Relaxed structures: AgAu on amorphous Al2O3

The learned potential PET-MAD made the oxide and the electrode by melting and quenching. DFT then relaxed the atoms toward forces of 0.1 eV/Å.

A periodic stack of oxide and electrode (Ag36Al58Au35O87), relaxed in r2SCAN:
216
Lattice="10.5 0 0 0 10.5 0 0 0 27.6256" pbc="T T T"
Al 9.889 3.611 0.297
O 1.809 6.215 0.438
O 6.869 6.071 0.494
Al 0.168 6.623 0.573
O 4.276 1.929 1.044
O 1.185 3.493 0.982
O 9.066 2.167 1.069
O 4.014 4.777 1.087
O 6.503 3.52 1.198
O 9.796 5.193 1.233
Al 4.865 0.141 1.341
O 6.642 0.474 1.321
O 2.419 9.815 1.26
Al 9.898 0.611 1.479
Al 7.372 2.034 1.565
Al 7.231 9.27 1.627
Al 4.84 3.4 1.843
Al 2.745 5.78 1.815
O 0.179 7.968 1.788
O 5.44 8.877 1.772
O 0.813 1.294 2.193
Al 6.924 6.169 2.265
Al 1.749 8.576 2.307
O 8.895 9.886 2.317
O 7.728 7.727 2.537
O 3.018 7.405 2.567
Al 1.308 3.137 2.707
Al 2.358 0.595 2.774
O 4.137 0.303 3
Al 9.519 4.97 2.966
Al 4.675 7.884 3.023
O 7.794 4.867 3.129
Al 9.36 8.162 3.073
O 2.093 4.895 3.224
O 5.416 6.28 3.172
O 7.464 2.112 3.303
O 5.268 3.619 3.542
O 2.503 2.214 3.604
O 10.3 3.53 3.609
O 9.854 6.467 3.683
O 1.516 9.717 3.671
Al 7.059 3.637 4.217
O 4.73 8.793 4.527
Al 4.846 0.066 4.614
Al 4.825 4.998 4.62
Al 7.894 1.175 4.745
O 9.663 0.824 4.817
O 9.78 8.563 4.807
Al 2.327 5.431 5.009
Al 0.31 9.957 5.013
O 6.447 0.394 5.141
Al 10.041 2.58 5.124
O 3.828 6.403 5.197
Al 2.706 2.432 5.348
Al 10.054 6.846 5.399
O 8.295 2.855 5.455
O 3.393 4.041 5.459
O 6.362 4.766 5.467
O 3.587 0.875 5.658
O 1.067 6.187 5.83
O 1.05 2.601 5.96
Al 4.596 7.804 5.995
O 8.825 6.147 6.375
Al 7.133 5.93 6.535
O 6.181 7.366 6.533
O 1.196 9.96 6.469
Al 2.838 10.289 6.912
O 3.792 8.859 7.092
Ag 0.172 2.1 8.296
Ag 9.715 5.169 8.444
Ag 7.789 2.772 8.453
Ag 6.935 8.287 8.524
Ag 5.736 0.595 8.662
Ag 1.993 4.244 8.711
Ag 0.611 9.775 8.731
Au 4.212 5.875 8.77
Au 2.852 1.192 8.922
Au 6.873 5.302 8.929
Au 8.49 0.19 8.953
Ag 4.23 8.717 9.466
Ag 4.922 3.193 9.601
Ag 1.013 7.134 9.74
Ag 8.695 6.913 10.622
Au 10.115 1.887 10.99
Au 0.286 4.688 10.951
Ag 7.079 1.63 11.06
Au 2.433 2.724 11.147
Ag 8.078 4.176 11.126
Ag 5.681 6.689 11.059
Au 2.089 9.309 11.135
Au 6.747 9.278 11.052
Au 9.775 9.456 11.104
Au 4.394 0.619 11.228
Au 3.045 5.572 11.176
Ag 10.372 6.575 13.12
Au 7.57 5.979 13.252
Ag 8.946 0.982 13.368
Ag 1.227 1.596 13.434
Ag 9.702 3.759 13.436
Au 1.947 4.457 13.447
Ag 4.807 5.182 13.394
Ag 2.683 7.26 13.389
Au 8.265 8.719 13.415
Ag 6.16 0.307 13.483
Ag 4.095 2.347 13.46
Au 6.848 3.151 13.504
Ag 5.48 8.038 13.503
Au 0.583 9.266 13.599
Au 3.348 10.026 13.574
Au 7.383 1.425 15.844
Ag 10.157 2.024 15.85
Au 2.454 2.751 15.794
Au 3.177 5.551 15.806
Ag 6 6.269 15.835
Au 8.826 6.925 15.799
Ag 4.583 0.696 15.892
Au 8.087 4.226 15.878
Au 0.357 4.853 15.856
Ag 3.853 8.319 15.912
Ag 6.741 9.084 15.883
Au 9.505 9.722 15.874
Ag 5.292 3.505 15.957
Ag 1.068 7.626 16.02
Au 1.799 10.408 15.971
Au 5.164 9.437 18.235
Au 0.896 3.079 18.26
Au 3.746 3.74 18.331
Ag 4.367 6.586 18.264
Ag 7.213 7.346 18.285
Au 7.988 10.19 18.29
Au 0.274 0.317 18.401
Au 3.05 0.987 18.413
Ag 5.814 1.721 18.379
Au 8.616 2.449 18.376
Au 1.563 5.92 18.401
Ag 6.457 4.531 18.539
Au 9.245 5.21 18.52
Ag 10.001 8.031 18.59
Ag 2.373 8.721 18.605
O 2.578 3.84 20.533
Al 8.603 4.483 20.936
O 6.916 5.021 20.955
O 3.667 8.949 21.007
O 9.418 8.336 21.073
O 6.808 10.209 21.066
Al 2.387 5.438 21.197
O 6.295 7.746 21.205
Al 1.59 2.675 21.316
O 8.18 2.694 21.314
O 0.028 3.591 21.416
Al 5.286 9.262 21.446
O 1.526 7.045 21.467
Al 7.803 8.725 21.459
O 0.575 1.176 21.667
Al 5.774 6.084 21.654
Al 7.108 1.341 21.801
O 4.002 5.914 21.761
O 9.48 5.68 22.101
Al 10.333 7.248 22.059
Al 9.634 2.106 22.206
Al 2.777 8.122 22.248
O 5.608 1.72 22.491
O 2.678 1.938 22.678
O 8.547 0.757 22.805
O 1.812 4.915 22.931
Al 1.555 0.605 23.009
O 1.794 9.375 23.031
Al 0.055 4.585 23.103
O 5.265 9.241 23.207
O 7.801 8.629 23.256
Al 4.266 2.264 23.392
O 6.073 6.127 23.467
O 10.07 2.969 23.705
Al 3.323 5.485 23.702
O 4.48 4 23.774
O 3.323 7.341 23.763
O 0.002 7.57 23.874
Al 6.428 7.79 24.067
Al 8.34 10.105 24.099
Al 6.06 4.573 24.394
O 7.386 3.404 24.46
O 0.765 0.417 24.58
Al 0.852 9.048 24.567
O 9.793 5.169 24.722
Al 5.215 10.129 24.726
O 6.876 0.184 24.915
O 4.324 1.186 24.879
Al 9.335 6.81 25.108
Al 9.216 3.504 25.196
O 9.473 9.356 25.224
Al 7.201 1.856 25.384
O 7.548 7.103 25.421
O 5.352 8.432 25.449
O 3.107 5.717 25.472
O 8.905 1.622 25.595
Al 3.566 7.496 25.595
O 2.223 8.811 25.9
Al 0.044 1.096 26.076
O 5.715 4.868 26.112
O 0.259 3.001 26.382
O 3.44 3.318 26.578
Al 4.492 1.824 26.73
O 6.174 2.293 26.663
O 8.525 4.062 26.829
O 9.902 7.348 26.784
O 1.787 1.096 26.862
Al 4.04 5.133 26.858
Al 6.326 7.389 26.896
Al 9.12 8.975 26.903
Al 1.879 2.837 27.136
O 4.515 6.949 27.097
Al 2.606 10.069 27.145
O 4.334 10.496 27.162
Al 6.897 4.411 27.342
O 10.042 10.396 27.474
O 7.505 8.727 27.554

A periodic stack of oxide and electrode (Ag36Al58Au35O87), relaxed in r2SCAN:
216
Lattice="10.5 0 0 0 10.5 0 0 0 28.1506" pbc="T T T"
Al 0.873 1.145 0.025
Al 9.088 9.453 0.025
O 6.643 4.211 0.246
O 3.943 4.989 0.338
O 9.401 5.254 0.281
Al 3.21 6.689 0.35
O 4.5 2.07 0.524
O 6.675 6.69 0.486
Al 6.256 2.528 0.577
O 2.225 0.103 0.832
Al 4.019 0.316 0.847
Al 3.337 3.378 0.841
Al 7.784 5.437 1.107
O 1.539 6.742 1.072
Al 1.574 8.763 1.099
Al 6.1 8.336 1.201
O 10.273 8.96 1.348
Al 0.044 5.961 1.46
O 4.427 7.487 1.516
O 0.231 1.808 1.668
O 5.41 10.174 1.774
O 6.658 2.131 2.221
O 9.198 6.827 2.243
O 2.849 3.163 2.53
O 8.535 10.445 2.451
Al 1.05 3.05 2.619
O 0.686 4.77 2.561
O 7.088 8.32 2.64
Al 6.796 0.391 2.741
O 7.788 4.8 2.735
O 2.386 8.637 2.716
Al 8.944 8.669 2.732
Al 9.762 1.129 3.19
Al 3.706 7.394 3.169
Al 7.112 3.374 3.574
O 3.142 5.755 3.571
Al 8.498 6.165 3.82
O 8.404 2.11 3.981
O 0.463 2.267 4.051
O 5.333 3.642 4.112
Al 3.531 3.939 4.086
Al 1.295 5.659 4.16
Al 1.522 9.114 4.163
O 0.11 10.185 4.162
O 6.502 10.241 4.326
O 8.829 8.04 4.41
Al 6.567 8.343 4.417
O 4.697 8.119 4.469
O 9.986 5.566 4.64
O 6.851 6.522 4.613
O 1.376 7.419 4.777
O 1.925 4.192 5.032
O 7.634 4.045 5.317
O 2.597 9.928 5.28
O 3.735 2.39 5.584
Al 0.912 2.846 5.634
Al 8.388 2.395 5.792
Al 5.352 3.086 5.899
Al 3.899 8.85 5.908
Al 10.481 0.044 6.012
Al 6.841 5.473 6.037
Al 6.521 0.08 6.069
O 6.621 1.87 6.234
Al 8.733 8.079 6.195
O 8.932 0.752 6.259
O 7.135 8.85 6.257
Al 3.158 0.889 6.402
O 1.272 1.284 6.413
O 9.898 3.414 6.408
Al 9.769 5.2 6.358
O 4.766 10.299 6.444
Al 1.308 7.517 6.63
O 10.391 8.799 6.61
O 5.439 4.668 6.688
O 8.385 6.329 6.677
O 2.98 7.837 6.958
O 0.596 6.019 7.137
Au 3.768 2.048 8.902
Ag 4.455 4.744 8.905
Au 2.644 10.101 8.946
Ag 0.888 1.749 9.008
Ag 1.619 4.651 9.184
Au 4.669 7.524 9.215
Ag 9.377 3.632 9.348
Au 7.107 5.292 9.299
Ag 9.709 6.473 9.268
Ag 7.372 8.221 9.273
Au 5.428 10.316 9.316
Ag 9.885 9.742 9.469
Ag 6.662 2.462 9.82
Au 1.613 7.813 9.971
Au 7.42 10.363 11.12
Au 9.538 1.636 11.206
Au 4.366 3.303 11.295
Ag 1.589 2.876 11.402
Ag 3.511 6.082 11.354
Ag 3.997 9.079 11.434
Ag 1.335 10.326 11.419
Ag 6.276 6.919 11.514
Au 9.211 7.922 11.519
Ag 8.495 4.977 11.612
Ag 0.729 5.721 11.602
Ag 6.255 2.731 13.456
Au 5.581 10.428 13.48
Au 8.36 0.696 13.596
Au 3.499 1.994 13.622
Au 0.685 1.344 13.688
Au 7.626 8.425 13.719
Au 0.012 9.021 13.716
Ag 9.085 3.421 13.796
Au 4.187 4.765 13.76
Au 2.12 6.876 13.769
Ag 4.847 7.615 13.819
Ag 2.78 9.731 13.822
Ag 1.358 4.165 13.902
Au 6.935 5.492 13.893
Ag 9.685 6.275 13.904
Au 6.74 1.134 16
Au 9.523 1.815 16.11
Au 1.843 2.378 16.138
Ag 3.976 0.371 16.154
Ag 4.681 3.147 16.181
Ag 7.458 3.903 16.247
Au 0.561 7.286 16.22
Au 3.307 8.067 16.212
Au 6.06 8.824 16.176
Au 8.873 9.476 16.18
Au 1.147 10.087 16.201
Au 10.254 4.558 16.303
Ag 2.585 5.22 16.306
Ag 5.403 5.975 16.297
Ag 8.201 6.718 16.323
Ag 8.005 2.22 18.535
Au 2.36 0.858 18.648
Au 3.149 3.596 18.627
Au 7.298 9.899 18.564
Au 10.078 0.122 18.678
Ag 5.189 1.503 18.683
Ag 0.302 2.931 18.673
Au 3.831 6.388 18.703
Au 6.638 7.067 18.747
Ag 1.666 8.542 18.728
Ag 4.464 9.229 18.655
Ag 5.921 4.296 18.809
Ag 8.709 5.054 18.788
Ag 1.005 5.782 18.767
Au 9.442 7.795 18.804
Ag 7.05 0.93 20.762
O 3.856 9.371 21.101
O 0.47 3.249 21.249
O 6.85 8.054 21.307
O 2.019 5.885 21.485
O 0.889 0.066 21.633
O 6.302 3.88 21.695
Al 5.226 8.505 21.748
Al 0.192 1.682 21.873
O 4.792 6.664 21.923
Al 0.808 7.1 21.977
O 9.818 8.033 22.034
Al 2.473 9.916 21.98
O 9.16 0.882 22.188
Al 1.183 4.442 22.23
Al 6.12 5.508 22.238
Al 8.072 7.765 22.46
Al 3.472 5.7 22.607
O 1.946 8.296 22.652
Al 9.878 9.783 22.674
O 2.727 4.069 22.998
O 7.024 1.37 23.068
Al 6.191 2.918 23.182
O 7.456 6.23 23.245
O 5.493 9.614 23.154
O 0.346 5.742 23.256
O 2.765 0.395 23.49
O 8.256 9.181 23.496
Al 8.716 1.931 23.732
O 0.095 2.137 23.701
O 5.08 4.782 23.691
O 4.785 2.041 23.994
Al 7.038 10.341 24.002
O 7.712 3.516 24.129
Al 4.427 0.124 24.201
O 3.349 6.54 24.222
O 0.295 9.989 24.191
Al 3.56 3.224 24.293
Al 2.459 8.035 24.288
Al 1.281 1.005 24.604
Al 7.589 5.186 24.726
Al 0.24 6.12 24.973
O 8.394 0.853 25.14
O 3.519 9.143 25.127
O 2.233 2.405 25.174
Al 4.561 5.684 25.237
O 1.018 7.682 25.235
O 5.906 10.406 25.398
O 9.093 5.666 25.533
O 3.634 4.282 25.805
Al 0.268 9.292 25.804
O 6.24 5.472 25.919
O 0.9 4.97 26.221
O 1.12 0.326 26.381
Al 2.067 3.649 26.377
Al 8.631 1.546 26.729
O 9.481 2.997 26.676
Al 3.829 8.632 26.739
Al 9.735 4.631 26.841
O 9.603 8.587 26.803
O 4.389 6.875 26.867
Al 6.295 10.392 27.085
O 6.975 1.486 27.494
O 4.655 9.919 27.573
Al 5.654 5.583 27.67
O 2.524 8.284 27.795
O 9.583 0.612 27.876
O 1.926 2.874 27.97
O 7.252 9.295 28.128

A periodic stack of oxide and electrode (Ag36Al58Au35O87), relaxed in r2SCAN:
216
Lattice="10.5 0 0 0 10.5 0 0 0 28.0353" pbc="T T T"
O 4.816 2.562 0.089
O 6.152 0.024 0.232
O 4.166 5.496 0.247
O 10.395 7.527 0.171
O 6.97 4.289 0.314
Al 6.024 8.832 0.479
Al 5.303 4.202 0.634
O 0.618 1.811 0.683
Al 0.801 3.575 0.823
O 7.712 8.283 0.867
Al 5.903 1.456 1.092
Al 2.592 5.451 1.065
O 0.681 9.733 1.208
O 4.591 8.522 1.399
Al 8.118 3.733 1.469
O 7.586 1.985 1.686
O 2.383 3.794 1.701
O 9.871 4.116 1.714
O 1.873 6.768 1.948
Al 0.493 8.006 1.901
Al 0.986 0.734 2.085
O 5.004 4.181 2.418
O 4.919 1.572 2.57
O 9.46 7.1 2.616
O 6.295 6.972 2.746
Al 7.856 7.893 2.682
O 2.501 1.185 2.817
Al 3.533 2.935 2.789
Al 8.271 0.856 2.877
O 7.842 4.744 2.886
Al 4.77 7.891 2.981
O 10.044 0.866 3.073
O 7.685 9.683 3.121
Al 6.186 5.254 3.243
Al 9.573 5.365 3.234
Al 3.978 0.428 3.518
O 3.851 6.585 3.738
O 1.101 8.357 3.686
Al 2.04 6.756 3.767
O 0.734 5.497 3.993
O 4.549 9.335 4.033
O 2.989 3.522 4.41
O 8.078 1.423 4.529
O 7.756 7.743 4.744
Al 10.027 1.017 4.878
Al 7.755 9.472 4.945
O 6.232 5.31 4.97
O 3.978 1.172 5.097
O 0.021 2.687 5.083
O 9.075 5.252 5.113
Al 0.401 8.977 5.223
O 9.384 9.91 5.347
O 1.16 0.126 5.418
Al 1.552 3.427 5.552
Al 7.643 6.248 5.646
Al 4.024 6.304 5.625
O 2.274 6.57 5.606
Al 4.05 2.914 5.806
Al 0.561 6.066 5.772
Al 4.922 9.307 5.898
O 6.497 10.298 5.903
Al 7.123 1.598 6.031
Al 9.454 3.771 6.117
O 5.061 7.598 6.108
Al 2.636 0.654 6.218
O 5.8 2.762 6.155
O 10.417 7.606 6.167
O 4.258 4.705 6.437
O 2.503 2.392 6.645
O 0.564 4.521 6.619
Al 6.029 4.496 6.639
O 8.37 2.611 6.79
O 3.557 9.834 6.863
O 7.388 5.449 7.185
Ag 9.586 8.178 8.214
Ag 8.856 0.4 8.717
Ag 3.322 8.161 8.745
Ag 1.028 10.05 9.022
Ag 3.7 0.459 9.068
Au 7.134 8.777 9.179
Ag 8.235 3.23 9.276
Ag 0.34 4.767 9.404
Au 6.377 1.005 9.604
Au 0.234 2.067 9.75
Ag 5.521 3.674 9.721
Ag 8.331 6.169 9.731
Au 5.56 6.549 9.659
Au 2.799 2.944 9.751
Au 3.019 5.622 9.786
Au 0.92 7.395 10.095
Ag 5.053 9.061 10.844
Ag 9.434 9.25 10.958
Ag 2.378 9.697 11.402
Au 4.397 1.339 11.602
Au 9.158 4.221 11.746
Au 9.235 1.457 12.016
Au 6.598 5.243 11.967
Ag 3.999 4.153 12.142
Ag 1.306 5.072 12.092
Au 1.587 1.771 12.25
Ag 3.586 7.028 12.259
Ag 6.995 10.386 12.419
Ag 8.793 6.932 12.516
Au 0.838 7.867 12.847
Au 6.309 2.679 13.123
Au 6.178 7.656 13.242
Au 4.405 9.68 13.521
Ag 9.441 9.715 13.785
Au 0.068 3.293 14.026
Ag 3.626 1.971 14.158
Au 1.807 10.213 14.151
Au 8.094 4.653 14.514
Au 2.572 4.593 14.58
Au 8.317 1.565 14.66
Au 5.335 4.948 14.665
Ag 0.08 6.022 14.802
Au 2.688 7.386 14.905
Ag 8.183 7.607 15.22
Au 6.557 9.992 15.282
Ag 0.436 1.195 16.023
Ag 5.85 2.301 16.024
Ag 5.208 7.675 16.016
Au 0.391 8.63 15.975
Ag 3.907 0.019 16.163
Au 3.058 2.697 16.729
Au 0.585 3.905 16.782
Ag 8.435 3.034 16.966
Au 3.581 5.581 17.02
Au 8.729 10.128 16.971
Au 8.888 5.724 17.118
Ag 6.23 4.915 17.566
Ag 2.956 8.443 17.728
Au 1.02 6.46 17.886
Au 7.221 7.779 17.898
Ag 5.415 9.935 18.446
Au 2.582 0.647 18.59
Ag 10.312 1.407 18.744
Ag 4.891 2.389 18.729
Ag 0.477 9.21 18.719
Au 7.423 1.399 18.822
Ag 2.345 4.061 19.046
Ag 4.91 6.969 19.068
Ag 9.858 4.148 19.302
Au 9.376 6.93 19.602
Ag 8.35 9.502 19.751
O 3.874 7.786 20.976
O 5.493 10.441 21.091
O 2.224 5.148 21.211
O 9.123 3.396 21.365
Al 2.612 6.786 21.605
O 6.205 2.926 21.735
O 1.07 7.689 21.736
Al 4.297 9.334 21.663
O 1.051 2.43 21.813
O 2.681 10.237 21.794
Al 6.413 1.116 21.943
Al 7.653 4.003 21.923
Al 8.799 7.04 21.95
O 10.376 0.151 22.024
O 7.474 5.8 21.981
Al 1.125 9.399 22.039
Al 9.832 2.019 22.206
O 3.433 2.704 22.234
O 8.132 1.089 22.348
Al 1.986 3.853 22.268
Al 2.331 1.332 22.409
O 8.2 8.594 22.437
Al 4.858 3.539 22.708
O 4.862 5.256 22.744
Al 8.88 10.077 22.865
Al 6.404 5.68 23.385
O 2.674 6.874 23.445
O 4.652 8.923 23.366
O 9.75 6.571 23.477
O 5.722 0.94 23.603
Al 0.94 7.299 23.723
O 7.368 4.115 23.774
O 0.964 9.059 23.797
O 9.971 2.65 23.965
O 1.801 1.095 24.091
O 1.931 4.01 24.066
Al 4.129 7.411 24.299
O 6.042 6.961 24.495
O 4.838 3.411 24.558
O 9.295 10.333 24.564
Al 5.088 10.045 24.715
Al 8.593 3.331 24.852
Al 0.592 10.41 24.896
Al 5.851 2.036 24.975
Al 1.126 2.545 24.962
Al 3.354 4.267 25.152
Al 9.482 6.221 25.222
O 0.666 6.714 25.5
O 6.763 9.627 25.451
O 7.558 1.955 25.567
O 3.867 5.93 25.587
Al 6.821 7.884 25.742
O 3.951 8.778 25.652
O 4.742 0.97 25.839
O 9.176 4.641 25.795
Al 8.171 0.237 25.854
O 0.332 1.404 26.102
O 8.487 7.479 26.142
O 2.661 2.987 26.227
O 1.04 9.499 26.381
Al 2.708 9.252 26.86
Al 3.642 1.699 27.008
Al 4.214 6.815 27.085
Al 1.065 6.716 27.184
O 5.787 7.626 27.162
O 9.112 10.15 27.279
Al 0.466 0.325 27.55
O 2.627 7.545 27.472
O 2.768 0.334 27.628
Al 8.978 8.397 27.669
O 1.303 5.08 27.891

A periodic stack of oxide and electrode (Ag36Al58Au35O87), relaxed in r2SCAN:
216
Lattice="10.5 0 0 0 10.5 0 0 0 28.7652" pbc="T T T"
O 7.661 10.034 0.111
Al 3.441 1.682 0.307
O 4.351 3.222 0.319
O 5.398 7.936 0.549
O 4.747 0.352 0.587
Al 9.009 5.732 0.582
Al 1.802 5.861 0.614
Al 4.126 9.209 0.748
O 8.377 4.043 0.838
Al 5.993 3.647 0.88
Al 9.467 10.02 0.859
Al 6.454 0.429 1.021
O 9.596 1.259 1.009
O 6.873 2.117 0.953
O 0.145 5.435 1.091
O 0.855 9.918 1.116
O 7.926 6.865 1.156
O 1.962 7.496 1.264
Al 0.946 1.214 1.577
Al 8.635 2.512 1.81
O 5.552 5.224 1.775
Al 6.36 6.924 1.775
O 2.756 1.7 2.096
O 2.318 4.936 2.159
O 3.631 9.279 2.445
O 9.028 9.37 2.408
O 0.051 2.885 2.533
Al 0.597 4.582 2.651
Al 3.992 5.123 2.742
O 6.355 10.197 2.67
Al 2.599 7.893 2.863
O 7.779 2.386 3.296
O 3.948 6.79 3.32
O 0.613 0.482 3.389
O 6.575 7.711 3.386
Al 10.433 9.349 3.54
Al 3.382 2.347 3.62
Al 7.676 9.266 3.616
Al 4.776 10.015 3.605
O 4.315 3.856 3.884
O 4.738 1.229 4.009
O 10.289 5.109 4.044
O 1.259 8.184 3.96
Al 0.376 2.042 4.119
Al 6.557 1.673 4.272
O 1.905 2.869 4.522
Al 5.232 7.328 4.522
O 9.117 8.835 4.668
O 7.362 0.204 4.97
O 4.685 8.916 4.956
O 9.824 1.772 5.428
O 5.549 5.872 5.432
O 2.162 5.932 5.526
O 6.271 2.831 5.564
Al 9.883 5.237 5.713
Al 1.321 7.434 5.697
Al 5.014 4.137 5.769
Al 2.068 4.221 5.848
Al 8.634 0.651 6.123
O 10.176 6.916 6.226
O 8.263 4.839 6.277
Al 8.963 8.209 6.315
O 3.54 3.634 6.526
O 0.423 4.019 6.564
O 7.394 7.575 6.572
Al 6.86 5.96 6.724
O 1.568 8.844 6.682
Al 7.367 3.379 6.842
O 9.423 9.812 7.008
Al 10.298 2.454 7.16
O 1.013 1.218 7.312
O 8.425 2.056 7.301
Ag 4.026 9.118 7.331
O 6.078 4.474 7.402
Ag 3.432 1.497 7.586
Al 0.675 10.032 7.596
Ag 4.354 4.325 9.46
Au 3.684 7.142 9.545
Ag 5.774 9.213 9.615
Au 5.186 1.522 9.703
Au 2.966 10.014 9.697
Au 6.531 6.423 9.769
Au 2.24 2.318 9.931
Au 10.028 2.931 9.936
Au 1.566 5.07 9.864
Ag 0.878 7.8 9.851
Au 8.556 8.449 9.941
Au 7.93 0.741 10
Ag 7.24 3.564 9.991
Au 9.29 5.683 10.017
Au 0.184 10.486 10.092
Ag 4.665 5.838 11.931
Au 5.316 3.05 12.098
Ag 3.959 8.677 12.074
Ag 6.061 0.242 12.205
Ag 6.782 8.001 12.238
Au 3.221 0.962 12.265
Ag 2.562 3.801 12.253
Ag 1.93 6.674 12.282
Ag 7.505 5.224 12.386
Ag 8.196 2.417 12.479
Ag 9.663 7.345 12.479
Ag 8.928 10.143 12.498
Au 1.185 9.422 12.647
Ag 0.474 1.741 12.815
Ag 10.346 4.585 12.864
Au 5.246 4.539 14.396
Au 4.934 7.319 14.422
Ag 4.302 10.092 14.545
Au 6.148 1.87 14.597
Au 2.317 5.175 14.622
Ag 3.202 2.417 14.717
Au 7.884 6.948 14.672
Au 7.153 9.69 14.725
Ag 8.182 4.103 14.9
Au 2.208 7.98 14.945
Ag 10.015 8.963 14.918
Au 9 1.313 15.086
Au 1.521 0.333 15.341
Au 0.4 3.311 15.379
Ag 10.378 6.182 15.783
Au 6.41 5.528 16.655
Ag 3.598 6.168 16.799
Ag 4.806 3.156 16.911
Ag 5.541 8.544 16.851
Au 8.372 8.354 17.044
Au 3.962 0.441 17.123
Ag 6.923 0.814 17.062
Au 2.067 2.376 17.483
Ag 8.944 3.272 17.496
Ag 1.955 9.052 17.574
Ag 0.879 4.773 18.159
Au 10.499 7.36 18.51
Ag 8.089 6.02 18.666
Au 10.005 10.087 18.792
Ag 6.478 3.757 19.001
Au 5.275 6.368 19.108
Au 7.07 9.408 19.22
Ag 3.504 3.987 19.287
Au 2.563 6.793 19.295
Au 4.341 9.013 19.354
Ag 5.185 1.266 19.455
Au 8.024 1.529 19.501
Ag 0.209 2.278 19.479
Ag 2.323 0.467 19.647
O 8.749 5.768 20.757
Al 9.582 7.132 21.478
O 0.269 8.38 21.516
Al 9.554 4.51 21.639
O 10.294 2.931 21.715
O 3.768 3.991 21.709
O 2.484 1.255 22.152
O 0.147 5.758 22.277
O 8.254 8.011 22.382
O 8.311 0.742 22.477
O 6.169 6.081 22.456
Al 2.744 2.911 22.585
Al 4.626 5.208 22.589
Al 9.072 2.235 22.772
O 8.258 3.893 22.804
Al 0.921 8.761 23.022
O 3.32 6.318 23.09
Al 8.537 9.659 23.059
Al 1.608 5.758 23.214
O 2.583 9.295 23.266
Al 6.807 7.533 23.412
Al 3.184 0.47 23.536
Al 7.059 4.92 23.495
O 1.828 4.047 23.664
O 5.528 4.133 23.888
O 10.17 9.684 23.885
O 5.156 8.029 24.025
O 1.234 7.298 24.102
Al 3.372 7.854 24.067
O 3.545 2.268 24.169
O 7.24 9.261 24.241
O 9.416 2.229 24.545
O 7.552 6.243 24.603
O 4.224 10.425 24.859
Al 5.09 2.776 24.977
Al 5.676 9.446 24.992
Al 2.526 3.837 25.331
O 6.497 1.836 25.378
O 10.04 5.258 25.47
Al 10.092 3.492 25.636
Al 10.218 9.607 25.643
Al 8.168 1.567 25.697
O 2.228 5.575 25.707
Al 0.712 6.634 25.784
O 3.099 8.134 25.82
O 9.829 7.838 25.854
O 1.21 2.879 26.109
Al 8.568 6.54 26.057
O 4.101 3.679 26.186
O 1.137 10.387 26.299
O 8.729 10.443 26.256
Al 3.542 9.805 26.589
O 8.797 2.883 26.795
O 5.338 9.233 26.751
Al 3.032 6.67 26.922
Al 1.651 1.398 27.049
O 4.823 6.333 27.031
O 7.45 7.735 26.974
O 3.371 1.022 27.211
Al 5.782 7.693 27.53
Al 8.302 9.179 27.493
O 8.727 5.553 27.584
O 1.297 7.088 27.552
Al 4.511 4.54 27.686
Al 7.984 3.981 27.844
O 6.285 4.246 27.959
O 2.965 9.064 28.21
O 3.018 5.365 28.265
O 9.877 8.899 28.262
O 1.597 1.83 28.742
Al 1.222 8.611 28.68
